Relaxed structures: In0.4375Al0.5625As0.375Sb0.625/AlSb on GaSb(001)

Each layer is strained to the substrate's lattice, and an alloy is one quasirandom cell.

A superlattice of the two layers (Al38As7In10Sb41), relaxed in r2SCAN:
96
Lattice="8.6394 0 0 0 8.6394 0 0 0 37.149" pbc="T T T"
Al 0.045 4.326 0.625
Al 4.27 4.326 0.655
Al 0.135 8.637 0.721
In 4.217 8.636 0.768
Sb 6.49 4.326 2.086
Sb 6.605 8.639 2.215
Sb 2.141 4.334 2.259
As 2.04 8.63 2.308
Al 2.108 2.054 3.698
Al 2.105 6.591 3.746
In 6.546 2.207 3.874
In 6.544 6.437 3.884
Sb 4.186 2.117 5.303
Sb 4.201 6.537 5.344
Sb 0.164 2.227 5.488
Sb 0.142 6.427 5.532
In 4.165 4.311 6.984
In 4.28 0.028 7.12
Al 0.192 4.308 7.109
In 0.043 0.029 7.205
Sb 6.541 4.228 8.484
As 6.439 0.098 8.631
As 2.116 4.316 8.649
As 2.205 0.001 8.744
Al 2.236 2.177 9.978
Al 2.234 6.458 9.973
Al 6.387 2.089 10.068
In 6.414 6.536 10.079
As 4.268 2.234 11.391
Sb 0.038 2.121 11.496
As 4.172 6.397 11.472
Sb 0.138 6.51 11.585
Al 4.239 4.299 12.804
In 4.169 0.014 12.913
Al 0.043 4.293 13.01
Al 0.172 0.022 13.123
Sb 6.409 4.317 14.332
Sb 6.522 8.637 14.423
Sb 2.201 4.295 14.545
As 2.122 0.014 14.639
Al 2.165 2.067 16.046
Al 2.163 6.562 16.01
In 6.45 2.184 16.103
In 6.45 6.45 16.101
Sb 4.205 2.14 17.727
Sb 0.091 2.158 17.694
Sb 0.099 6.477 17.68
Sb 4.195 6.495 17.711
Al 0.046 4.321 19.228
Al 4.255 4.322 19.231
Al 0.018 8.634 19.228
Al 4.286 8.633 19.268
Sb 6.473 4.321 20.72
Sb 2.15 4.32 20.837
Sb 2.141 8.636 20.825
Sb 6.483 8.634 20.76
Al 6.478 2.168 22.297
Al 6.478 6.467 22.303
Al 2.151 2.155 22.364
Al 2.151 6.482 22.367
Sb 4.332 2.16 23.873
Sb 8.618 2.162 23.882
Sb 4.331 6.477 23.876
Sb 8.619 6.475 23.885
Al 4.326 0 25.42
Al 8.628 0 25.427
Al 4.324 4.318 25.424
Al 8.631 4.318 25.433
Sb 2.162 0 26.965
Sb 6.474 0 26.975
Sb 2.161 4.319 26.97
Sb 6.475 4.319 26.977
Al 2.165 2.159 28.52
Al 6.476 2.158 28.517
Al 2.165 6.48 28.52
Al 6.476 6.481 28.517
Sb 4.327 2.164 30.072
Sb 8.635 2.156 30.057
Sb 4.327 6.477 30.073
Sb 8.635 6.484 30.058
Al 4.331 0.001 31.613
Al 8.634 0.002 31.61
Al 4.342 4.32 31.628
Al 8.626 4.32 31.594
Sb 2.163 0.003 33.139
Sb 2.149 4.32 33.12
Sb 6.484 0.004 33.177
Sb 6.502 4.319 33.194
Al 6.503 2.15 34.748
Al 2.153 2.169 34.669
Al 2.153 6.473 34.663
Al 6.503 6.493 34.74
Sb 4.291 2.215 36.222
Sb 4.293 6.428 36.212
Sb 0.049 2.136 36.279
Sb 0.047 6.508 36.269
